Relaxed structures from a DFT study of interstitial H near the interface of amorphous HfO2 on amorphous InGaZn4O7

They can include metastable forms and reference structures, such as a clean host or a free molecule. Learned potentials proposed many of the starting structures, and made any amorphous part.

A periodic cell (Ga11HHf40In11O157Zn44, charge -1), relaxed in r2SCAN:
264
Lattice="11 0 0 0 11 0 0 0 26.5684" pbc="T T T"
O 4.379 8.612 0.143
O 10.938 7.113 0.554
O 2.944 6.469 0.675
In 1.445 2.519 0.856
O 6.755 8.962 0.93
O 9.704 9.492 0.868
Zn 7.331 7.106 1.123
Zn 0.138 10.783 1.062
O 6.164 5.546 1.326
Zn 5.897 1.797 1.439
O 1.866 9.967 1.424
O 1.264 4.481 1.488
Zn 2.867 8.364 1.486
O 5.172 10.982 1.51
In 7.978 10.502 1.597
O 10.843 1.57 2.03
Zn 4.426 6.028 2.006
Zn 3.321 0.068 2.125
Zn 10.164 7.927 2.184
O 7.793 1.444 2.305
O 2.616 1.861 2.471
Zn 5.52 9.142 2.538
O 5.391 3.237 2.591
O 8.891 4.133 2.68
Zn 6.912 4.37 2.718
Ga 9.287 2.368 2.783
O 8.421 7.263 2.778
O 4.22 7.8 2.903
Zn 1.467 5.192 3.229
O 3.448 5.415 3.624
O 0.118 6.539 3.648
O 7.046 9.963 3.581
Zn 0.977 1.845 3.722
In 3.724 3.213 3.749
O 10.265 9.211 3.882
O 3.999 10.591 3.964
In 9.035 5.729 4.126
Zn 5.79 0.261 4.378
O 1.703 3.53 4.434
O 9.95 1.893 4.517
Zn 8.219 8.718 4.474
O 7.085 4.887 4.634
O 2.199 8.387 4.584
Ga 3.576 7.021 4.689
Zn 10.158 10.958 4.73
Ga 0.412 7.999 4.759
O 5.01 2.068 5.049
O 1.286 0.331 5.104
Ga 2.763 10.062 5.16
Zn 6.346 3.376 5.498
O 8.292 7.214 5.661
O 5.061 7.391 5.719
Zn 1.048 4.698 5.916
O 10.045 4.973 5.856
Zn 9.56 3.083 6.112
Zn 6.545 6.167 6.121
O 8.913 10.419 6.111
O 2.405 6.084 6.223
O 6.053 10.868 6.359
O 0.045 7.989 6.538
Ga 1.19 1.383 6.665
O 7.779 2.443 6.745
Zn 5.381 9.008 6.734
Zn 4.658 1.255 6.778
O 3.433 9.688 6.849
Ga 7.708 0.528 6.948
O 0.443 3.023 6.93
O 5.368 4.509 6.894
In 9.509 6.578 7.322
O 2.842 1.209 7.449
Zn 10.208 9.589 7.385
Zn 3.721 5.302 7.475
O 0.127 0.309 7.725
Zn 1.66 7.317 7.837
O 7.633 5.578 7.925
O 6.358 8.347 8.333
In 6.608 3.66 8.428
O 5.267 2.01 8.49
O 0.272 5.957 8.492
Ga 2.677 10.403 8.454
Zn 0.677 3.991 8.691
O 7.724 0.276 8.759
O 9.388 8.395 8.751
O 1.451 9.042 8.837
O 2.671 4.134 8.865
O 3.474 6.859 8.865
Zn 3.327 2.333 9.195
H 9.551 4.616 9.352
Zn 4.626 8.318 9.396
Ga 0.306 0.909 9.47
Zn 5.727 0.544 9.627
In 6.783 6.465 9.615
O 4.221 10.21 9.59
O 2.098 0.684 9.849
O 10.942 2.62 9.847
In 7.69 9.351 9.8
O 5.398 4.892 10.036
Ga 10.286 5.756 10.276
In 10.909 8.894 10.321
Zn 8.25 1.341 10.446
O 7.378 3.11 10.421
O 10.134 10.884 10.387
In 3.337 5.458 10.451
O 6.034 8.004 10.832
O 8.415 6.185 10.932
O 4.092 2.085 11.03
O 0.427 7.034 11.093
O 6.88 10.993 11.1
Zn 5.594 3.337 11.371
O 8.916 8.915 11.514
In 3.334 10.944 11.523
Zn 8.445 4.307 11.605
Zn 10.803 2.658 11.786
O 10.43 4.556 11.768
O 1.58 9.754 11.938
O 2.308 4.572 12.066
O 3.712 6.873 12.101
Zn 2.038 7.899 12.118
Zn 9.451 10.652 12.244
O 9.102 1.614 12.282
Zn 2.754 2.649 12.388
Zn 8.33 7.386 12.539
Ga 5.173 7.941 12.53
O 4.709 9.723 12.606
Zn 6.373 10.781 12.948
O 1.03 1.806 12.997
Zn 0.496 5.532 13.037
O 5.146 4.014 13.169
O 6.539 7.053 13.424
O 3.727 0.937 13.452
O 8.182 4.125 13.553
Zn 3.466 5.123 13.605
Zn 1.057 10.867 13.688
O 6.546 1.623 13.777
Ga 8.274 2.293 13.841
O 1.388 7.141 13.778
O 9.552 6.69 13.909
O 10.211 9.995 13.89
Zn 6.487 5.107 13.953
Zn 10.751 8.152 14.336
O 7.145 9.606 14.306
O 2.957 3.208 14.4
Zn 4.08 10.268 14.611
Hf 4.809 2.245 14.673
O 10.931 4.284 14.661
O 4.504 8.229 14.772
O 2.175 9.755 14.907
Hf 1.136 2.709 14.986
O 9.295 1.539 15.176
Hf 9.278 5.266 15.344
O 3.103 5.768 15.435
Hf 2.574 7.729 15.421
Hf 8.733 10.344 15.372
Hf 6.497 7.854 15.527
O 0.959 0.889 15.643
O 7.252 5.903 15.609
O 4.768 0.697 16.023
O 5.102 3.77 16.044
O 8.458 8.36 16.12
O 8.19 3.773 16.24
O 0.637 7.959 16.165
O 7.533 0.471 16.561
O 10.233 10.014 16.632
O 1.844 3.323 16.822
Hf 1.296 10.288 16.875
O 5.367 6.56 17.029
O 5.874 9.101 17.031
Hf 3.392 4.644 17.114
O 9.806 6.035 17.133
Hf 8.731 2.079 17.219
O 2.886 8.771 17.206
Hf 6.593 4.719 17.374
Hf 10.078 8.043 17.461
Hf 5.838 0.07 17.674
O 1.944 0.692 18.108
O 10.248 3.521 18.068
Hf 4.46 7.924 18.196
O 10.143 1.037 18.307
O 7.238 2.85 18.334
O 2.966 6.22 18.33
Hf 0.906 2.303 18.518
O 4.88 4.261 18.508
O 0.311 9.392 18.655
O 7.674 5.807 18.751
O 8.738 8.657 18.928
O 7.476 0.267 19.027
O 4.713 9.879 18.978
O 5.078 1.486 19.22
O 2.302 3.788 19.247
Hf 9.558 5.108 19.19
O 0.28 6.837 19.337
Hf 9.35 10.6 19.572
O 5.62 7.413 19.842
Hf 4.177 3.224 20.095
Hf 1.835 5.664 20.096
Hf 7.196 1.978 20.32
Hf 7.647 7.679 20.304
O 8.639 3.628 20.382
Hf 1.052 8.759 20.379
O 0.619 1.986 20.524
O 2.74 7.564 20.632
O 2.38 10.299 20.58
Hf 4.34 10.962 20.57
O 10.934 4.663 20.745
O 8.972 1.113 20.854
O 8.968 6.395 20.947
O 5.888 3.405 21.118
O 10.865 10.333 21.064
O 3.321 1.659 21.201
O 3.572 5.003 21.203
O 8.336 9.506 21.296
O 6.148 0.51 21.442
Hf 10.002 2.734 21.573
Hf 4.675 7.362 21.679
Hf 1.57 0.706 21.854
O 4.695 9.431 21.902
O 10.944 7.978 22.07
O 6.694 7.972 22.169
O 1.394 5.93 22.323
Hf 10.209 5.887 22.479
O 7.848 2.527 22.677
O 5.735 5.87 22.654
Hf 6.581 10.028 22.724
Hf 9.872 9.859 22.856
O 10.826 1.147 22.953
O 1.73 3.249 22.966
Hf 6.534 4.055 22.983
O 1.628 9.718 23.029
O 10.293 3.933 23.209
Hf 2.95 4.676 23.153
O 3.558 7.268 23.376
O 8.267 5.477 23.452
Hf 1.529 7.705 23.469
O 4.615 3.471 23.639
O 8.271 10.881 23.564
O 2.339 0.988 23.806
O 8.822 8.258 23.788
Hf 7.093 7.066 24.106
O 5.716 0.588 24.241
Hf 0.534 2.459 24.494
O 10.947 6.714 24.481
O 6.049 8.882 24.513
Hf 7.748 1.498 24.665
O 10.763 9.671 24.748
Hf 4.051 1.877 24.865
Zn 9.132 4.133 24.905
O 2.449 5.661 24.874
O 7.172 3.57 24.984
Hf 1.828 10.42 25.035
O 9.535 2.091 25.113
O 5.583 6.106 25.265
O 2.129 8.395 25.295
Hf 3.893 7.151 25.495
O 2.39 2.905 25.601
O 10.979 4.099 25.747
Hf 9.835 8.094 25.651
O 3.657 0.02 25.772
O 8.172 6.997 25.919
O 0.798 0.881 26.059
Hf 5.554 10.175 26.076
O 7.292 0.368 26.316
Zn 5.899 4.396 26.283
O 5.104 2.597 26.384
Hf 1.082 5.642 26.418

A periodic cell (Ga11HHf40In11O157Zn44, net moment 1 μB), relaxed in r2SCAN:
264
Lattice="11 0 0 0 11 0 0 0 26.5684" pbc="T T T"
O 4.371 8.595 0.12
O 2.927 6.456 0.639
O 10.939 7.105 0.559
In 1.503 2.511 0.795
O 6.752 8.952 0.913
O 9.7 9.487 0.899
Zn 0.133 10.789 1.028
Zn 7.325 7.095 1.114
O 6.16 5.533 1.319
Zn 5.895 1.774 1.406
O 1.28 4.46 1.433
Zn 2.835 8.351 1.43
O 1.837 9.951 1.462
O 5.163 10.96 1.519
In 7.965 10.499 1.582
O 10.865 1.577 1.993
Zn 4.41 6.012 1.952
Zn 3.312 0.039 2.118
Zn 10.157 7.925 2.181
O 7.801 1.432 2.301
O 2.634 1.851 2.432
Zn 5.515 9.127 2.506
O 5.42 3.206 2.589
Ga 9.303 2.352 2.745
O 8.9 4.118 2.661
Zn 6.927 4.351 2.686
O 8.414 7.245 2.781
O 4.21 7.787 2.862
Zn 1.464 5.153 3.181
O 3.444 5.394 3.581
O 0.114 6.487 3.646
O 7.028 9.942 3.576
Zn 0.988 1.822 3.672
In 3.737 3.194 3.717
O 10.253 9.155 3.915
O 3.975 10.575 3.985
In 9.043 5.698 4.107
Zn 5.77 0.217 4.381
O 1.714 3.501 4.411
Zn 8.195 8.679 4.441
O 9.957 1.867 4.49
O 7.092 4.872 4.615
Ga 3.597 7.017 4.595
O 2.182 8.346 4.558
Zn 10.135 10.933 4.689
Ga 0.402 7.936 4.762
O 5.022 2.045 5.028
O 1.265 0.289 5.059
Ga 2.731 10.022 5.147
Zn 6.363 3.349 5.45
O 8.276 7.191 5.662
O 5.034 7.365 5.7
O 10.046 4.944 5.849
Zn 1.045 4.672 5.878
Zn 9.556 3.05 6.076
Zn 6.522 6.14 6.072
O 8.878 10.391 6.072
O 2.375 6.083 6.194
O 5.986 10.823 6.388
Ga 1.188 1.338 6.609
O 0.098 7.93 6.576
O 7.76 2.412 6.714
Zn 4.681 1.305 6.77
Zn 5.314 8.947 6.797
Ga 7.67 0.493 6.908
O 0.462 2.982 6.908
O 5.342 4.483 6.857
O 3.27 9.48 6.871
In 9.465 6.558 7.306
Zn 10.173 9.564 7.322
O 2.856 1.122 7.368
Zn 3.72 5.333 7.42
Zn 2.011 7.686 7.519
O 0.096 0.29 7.675
O 7.618 5.537 7.951
In 6.579 3.668 8.402
O 6.271 8.341 8.402
O 5.226 2.026 8.517
Ga 2.686 10.462 8.46
O 7.708 0.273 8.724
Zn 0.627 3.869 8.691
O 10.674 5.551 8.714
O 3.497 6.894 8.726
O 9.37 8.4 8.716
O 2.583 4.163 8.883
O 1.48 9.097 8.858
Zn 3.319 2.385 9.197
Ga 0.248 0.927 9.403
Zn 5.796 0.534 9.595
In 6.748 6.497 9.588
Zn 4.576 8.319 9.64
O 4.221 10.266 9.596
O 2.054 0.809 9.787
O 10.598 2.583 9.786
In 7.706 9.366 9.81
O 5.351 4.94 10.024
In 10.895 8.941 10.246
Zn 8.333 1.402 10.379
O 7.369 3.143 10.388
In 3.293 5.566 10.386
O 10.118 10.904 10.373
Ga 10.297 5.904 10.451
O 8.455 6.107 10.857
O 6.277 8.06 10.925
O 0.542 7.125 11.02
O 6.978 0.051 11.095
O 4.039 2.183 11.063
H 1.511 2.899 11.099
Zn 5.574 3.4 11.349
In 3.385 0.07 11.506
O 3.782 7.362 11.523
O 9.001 8.889 11.493
Zn 8.454 4.26 11.617
O 10.48 4.554 11.727
Zn 10.851 2.613 11.786
O 1.625 9.921 11.905
Zn 2.063 8.054 12.015
O 2.421 4.827 12.175
Zn 9.413 10.664 12.237
O 9.132 1.663 12.271
Zn 2.664 2.738 12.427
Zn 8.259 7.404 12.485
Ga 5.193 8.07 12.557
O 4.792 9.872 12.561
Zn 0.599 5.565 13.041
Zn 6.457 10.842 12.951
O 0.937 1.794 13.215
O 5.162 4.045 13.166
O 6.503 7.053 13.423
O 3.702 1.011 13.461
O 8.203 4.138 13.54
Zn 1.053 10.837 13.585
O 1.452 7.283 13.66
O 6.56 1.662 13.783
Zn 3.533 5.049 13.793
O 9.558 6.697 13.808
Ga 8.297 2.305 13.851
O 10.229 10.021 13.876
Zn 6.501 5.111 13.981
Zn 10.729 8.155 14.293
O 7.219 9.614 14.284
O 2.933 3.223 14.387
O 10.992 4.381 14.641
O 4.487 8.314 14.614
Zn 4.071 10.355 14.593
Hf 4.825 2.281 14.677
O 2.107 9.996 15.006
Hf 1.109 2.798 15.1
O 9.315 1.521 15.156
Hf 9.283 5.313 15.304
Hf 2.557 7.835 15.352
Hf 8.799 10.323 15.417
O 3.104 5.895 15.456
Hf 6.55 7.893 15.508
O 7.276 5.933 15.602
O 4.796 0.747 16.016
O 5.119 3.85 15.993
O 0.637 7.836 16.069
O 8.494 8.346 16.122
O 8.235 3.777 16.185
O 0.781 1.267 16.266
O 7.603 0.441 16.607
O 10.336 9.965 16.639
O 1.951 3.511 16.831
O 5.345 6.571 16.988
O 5.878 9.129 16.977
Hf 1.359 10.376 17.007
O 9.793 6.014 17.094
O 2.93 8.806 17.131
Hf 8.815 2.094 17.2
Hf 3.464 4.811 17.175
Hf 6.643 4.707 17.355
Hf 10.198 7.987 17.492
Hf 5.864 0.102 17.68
O 10.278 3.5 18.031
Hf 4.489 7.961 18.166
O 2.13 0.658 18.304
O 7.277 2.831 18.28
O 10.132 0.986 18.359
Hf 0.979 2.274 18.386
O 3.012 6.323 18.437
O 4.936 4.287 18.501
O 0.535 9.261 18.622
O 7.689 5.814 18.714
O 8.828 8.643 18.937
O 4.72 9.907 18.954
O 7.42 0.239 19.08
O 5.108 1.519 19.212
O 2.306 3.822 19.244
Hf 9.585 5.111 19.156
O 0.202 6.705 19.218
Hf 9.283 10.617 19.611
O 5.615 7.431 19.828
Hf 4.175 3.248 20.079
Hf 1.782 5.647 20.143
Hf 7.182 2.004 20.322
Hf 7.658 7.678 20.285
O 0.607 2.001 20.446
O 8.646 3.618 20.352
Hf 1.093 8.832 20.463
Hf 4.357 10.992 20.563
O 2.409 10.325 20.688
O 10.914 4.665 20.754
O 2.655 7.538 20.791
O 8.935 1.127 20.886
O 8.932 6.366 20.943
O 10.833 10.346 21.037
O 5.887 3.441 21.103
O 3.346 1.702 21.173
O 3.532 4.956 21.253
O 8.313 9.504 21.298
O 6.135 0.539 21.465
Hf 10.022 2.742 21.526
Hf 4.68 7.345 21.685
Hf 1.569 0.814 21.833
O 4.732 9.423 21.853
O 10.937 7.908 22.032
O 6.709 7.945 22.161
O 1.365 5.834 22.357
Hf 10.156 5.883 22.493
O 7.799 2.527 22.687
O 5.725 5.871 22.667
Hf 6.606 10.006 22.687
O 1.637 3.081 22.846
Hf 9.923 9.848 22.882
O 10.81 1.123 22.953
Hf 6.492 4.047 22.993
O 1.442 9.669 23.017
O 10.256 3.91 23.202
Hf 2.849 4.521 23.156
O 3.597 7.364 23.396
Hf 1.553 7.639 23.432
O 8.251 5.463 23.471
O 4.578 3.429 23.613
O 8.283 10.86 23.561
O 2.433 0.881 23.747
O 8.858 8.227 23.773
Hf 7.094 7.068 24.107
O 5.7 0.586 24.252
Hf 0.44 2.453 24.492
O 10.954 6.714 24.487
O 6.079 8.894 24.499
Hf 7.725 1.479 24.634
Hf 4.05 1.822 24.846
O 2.439 5.667 24.811
O 10.704 9.733 24.825
Zn 9.079 4.136 24.911
O 7.13 3.547 24.995
Hf 1.8 10.395 24.993
O 9.498 2.083 25.143
O 5.589 6.101 25.269
O 2.096 8.383 25.273
O 2.343 2.937 25.46
Hf 3.896 7.137 25.465
O 10.934 4.118 25.72
Hf 9.84 8.092 25.655
O 3.628 0.001 25.801
O 8.174 7.004 25.92
O 0.816 0.896 26.034
Hf 5.54 10.163 26.064
O 7.254 0.385 26.322
Zn 5.864 4.376 26.283
O 5.017 2.602 26.402
Hf 1.066 5.646 26.372

A periodic cell (Ga11HHf40In11O157Zn44, net moment 1 μB), relaxed in r2SCAN:
264
Lattice="11 0 0 0 11 0 0 0 26.5684" pbc="T T T"
O 4.384 8.604 0.125
O 10.939 7.102 0.54
O 2.947 6.462 0.652
In 1.472 2.501 0.849
O 6.768 8.963 0.908
O 9.712 9.485 0.859
Zn 7.332 7.103 1.108
Zn 0.147 10.777 1.056
O 6.173 5.54 1.307
Zn 5.897 1.784 1.427
Zn 2.861 8.357 1.445
O 1.28 4.466 1.469
O 1.865 9.959 1.451
O 5.163 10.97 1.515
In 7.989 10.504 1.579
O 10.856 1.563 2.018
Zn 4.425 6.004 1.96
Zn 3.321 0.049 2.153
Zn 10.163 7.917 2.166
O 7.798 1.438 2.3
O 2.625 1.848 2.477
Zn 5.536 9.14 2.506
O 5.396 3.234 2.571
O 8.9 4.123 2.655
Zn 6.923 4.355 2.689
Ga 9.297 2.358 2.764
O 8.42 7.252 2.774
O 4.239 7.795 2.86
Zn 1.469 5.174 3.21
O 3.451 5.413 3.597
O 0.113 6.516 3.631
O 7.047 9.957 3.571
Zn 0.981 1.839 3.715
In 3.738 3.208 3.739
O 10.252 9.183 3.887
O 3.997 10.577 4.008
In 9.052 5.7 4.105
Zn 5.796 0.248 4.373
O 1.717 3.527 4.43
Zn 8.205 8.676 4.424
O 9.96 1.884 4.505
O 7.098 4.879 4.61
Ga 3.624 7.04 4.587
O 2.193 8.352 4.554
Ga 0.402 7.97 4.741
Zn 10.134 10.945 4.705
O 5.039 2.068 5.038
O 1.272 0.293 5.089
Ga 2.74 10.027 5.161
Zn 6.38 3.369 5.484
O 8.279 7.2 5.66
O 5.056 7.387 5.692
Zn 1.068 4.696 5.899
O 10.071 4.967 5.85
Zn 9.579 3.071 6.099
Zn 6.537 6.149 6.073
O 8.911 10.4 6.107
O 2.41 6.099 6.252
O 6.011 10.838 6.375
Ga 1.205 1.348 6.635
O 0.11 7.959 6.557
O 7.787 2.417 6.734
Zn 5.379 8.981 6.726
Zn 4.694 1.307 6.773
Ga 7.692 0.499 6.93
O 0.483 2.996 6.922
O 5.398 4.54 6.899
O 3.264 9.459 6.889
In 9.496 6.586 7.296
O 2.872 1.114 7.404
Zn 10.206 9.579 7.359
Zn 3.732 5.312 7.48
Zn 2.036 7.71 7.468
O 0.139 0.3 7.731
O 7.716 5.509 7.991
O 6.347 8.326 8.335
In 6.646 3.636 8.41
O 5.263 2.016 8.511
Ga 2.664 10.455 8.475
O 7.693 0.251 8.746
Zn 0.728 3.913 8.683
O 10.769 5.611 8.709
O 9.441 8.419 8.772
O 2.673 4.146 8.882
O 3.465 6.897 8.894
O 1.48 9.061 8.879
Zn 3.36 2.348 9.199
Ga 0.253 1.008 9.436
Zn 4.644 8.353 9.449
Zn 5.781 0.515 9.608
In 6.756 6.463 9.57
O 4.208 10.252 9.597
O 2.049 0.78 9.842
O 10.738 2.689 9.826
In 7.724 9.33 9.798
H 1.204 7.019 9.985
O 5.417 4.88 10.052
In 10.947 9.088 10.331
O 10.076 0.011 10.406
Zn 8.295 1.345 10.43
O 7.413 3.108 10.422
Ga 10.222 5.845 10.409
In 3.402 5.453 10.475
O 0.693 7.083 10.817
O 8.44 6.133 10.889
O 6.105 8.011 10.853
O 4.084 2.114 11.051
O 6.949 10.969 11.119
Zn 5.622 3.319 11.376
In 3.34 0.009 11.52
O 9.047 8.866 11.501
Zn 8.409 4.267 11.671
Zn 10.764 2.655 11.784
O 10.435 4.608 11.752
O 1.557 9.796 11.893
O 2.303 4.607 12.091
O 3.76 6.895 12.101
Zn 2.209 8.046 12.226
O 9.086 1.645 12.335
Zn 9.372 10.67 12.277
Zn 2.743 2.674 12.398
Zn 8.325 7.405 12.555
Ga 5.219 7.96 12.56
O 4.705 9.736 12.576
O 1.017 1.835 12.973
Zn 6.369 10.799 12.959
Zn 0.618 5.416 13.118
O 5.156 4.012 13.169
O 6.577 7.038 13.423
O 3.718 0.934 13.463
O 8.185 4.124 13.588
Zn 3.511 5.113 13.626
O 1.378 7.149 13.703
Zn 1.027 10.89 13.7
O 6.545 1.628 13.804
Ga 8.275 2.291 13.91
O 9.561 6.677 13.888
O 10.201 9.995 13.884
Zn 6.479 5.098 13.986
Zn 10.747 8.144 14.334
O 7.173 9.596 14.283
O 2.949 3.204 14.395
O 10.935 4.277 14.646
Zn 4.072 10.261 14.605
Hf 4.801 2.24 14.691
O 4.522 8.218 14.73
O 2.167 9.712 14.848
Hf 1.135 2.694 14.996
O 9.334 1.538 15.215
Hf 9.273 5.268 15.345
O 3.082 5.758 15.425
Hf 2.572 7.717 15.415
Hf 8.747 10.323 15.395
Hf 6.508 7.853 15.541
O 1.001 0.855 15.601
O 7.258 5.902 15.622
O 4.754 0.689 16.026
O 5.091 3.775 16.04
O 0.645 7.891 16.14
O 8.47 8.35 16.126
O 8.191 3.759 16.233
O 7.53 0.467 16.545
O 10.277 9.978 16.615
O 1.83 3.318 16.812
Hf 1.327 10.282 16.877
O 5.361 6.57 17.012
O 5.879 9.105 17.025
Hf 3.377 4.647 17.128
O 9.802 6.018 17.129
Hf 8.726 2.072 17.244
O 2.905 8.785 17.164
Hf 6.595 4.717 17.383
Hf 10.118 8.019 17.481
Hf 5.837 0.076 17.674
O 1.949 0.704 18.088
O 10.239 3.508 18.073
Hf 4.461 7.924 18.194
O 10.156 1.016 18.292
O 7.231 2.872 18.34
O 2.959 6.242 18.313
Hf 0.899 2.306 18.523
O 4.874 4.275 18.502
O 0.367 9.37 18.638
O 7.67 5.817 18.743
O 8.759 8.664 18.92
O 7.487 0.298 19.008
O 4.708 9.885 18.967
O 5.077 1.493 19.208
O 2.303 3.807 19.217
Hf 9.555 5.113 19.19
O 0.253 6.821 19.297
Hf 9.343 10.606 19.577
O 5.62 7.42 19.83
Hf 4.174 3.231 20.091
Hf 1.818 5.669 20.093
Hf 7.195 1.992 20.331
Hf 7.649 7.688 20.295
O 8.638 3.639 20.386
Hf 1.066 8.78 20.39
O 0.62 1.995 20.518
O 2.735 7.566 20.62
O 2.382 10.317 20.575
Hf 4.342 10.972 20.562
O 10.935 4.666 20.738
O 8.973 1.124 20.848
O 8.964 6.401 20.939
O 5.881 3.419 21.11
O 10.863 10.343 21.052
O 3.322 1.671 21.189
O 3.554 4.994 21.194
O 8.332 9.515 21.282
O 6.149 0.516 21.431
Hf 10.004 2.743 21.572
Hf 4.676 7.369 21.672
Hf 1.571 0.722 21.855
O 4.695 9.438 21.889
O 10.942 7.978 22.056
O 6.695 7.978 22.157
O 1.389 5.929 22.311
Hf 10.196 5.895 22.482
O 5.73 5.876 22.638
O 7.832 2.528 22.662
Hf 6.579 10.032 22.717
O 10.822 1.146 22.948
O 1.709 3.229 22.945
Hf 9.876 9.862 22.852
Hf 6.526 4.063 22.979
O 1.617 9.715 23.009
Hf 2.929 4.657 23.141
O 10.282 3.939 23.205
O 8.258 5.479 23.442
O 3.556 7.284 23.363
Hf 1.526 7.701 23.462
O 4.605 3.472 23.628
O 8.27 10.881 23.555
O 2.353 0.98 23.792
O 8.825 8.257 23.774
Hf 7.093 7.071 24.096
O 5.713 0.585 24.227
Hf 0.521 2.457 24.497
O 10.941 6.712 24.467
O 6.047 8.884 24.501
Hf 7.741 1.498 24.655
O 10.764 9.67 24.738
Hf 4.052 1.874 24.854
Zn 9.123 4.136 24.905
O 2.44 5.667 24.85
O 7.169 3.569 24.973
Hf 1.83 10.419 25.017
O 9.529 2.087 25.107
O 5.584 6.1 25.248
O 2.127 8.396 25.286
Hf 3.897 7.148 25.471
O 2.384 2.909 25.581
Hf 9.836 8.091 25.641
O 10.968 4.1 25.735
O 3.655 0.017 25.767
O 8.173 6.995 25.906
O 0.803 0.876 26.048
Hf 5.551 10.173 26.065
O 7.279 0.378 26.311
Zn 5.898 4.389 26.272
O 5.1 2.591 26.375
Hf 1.082 5.63 26.405
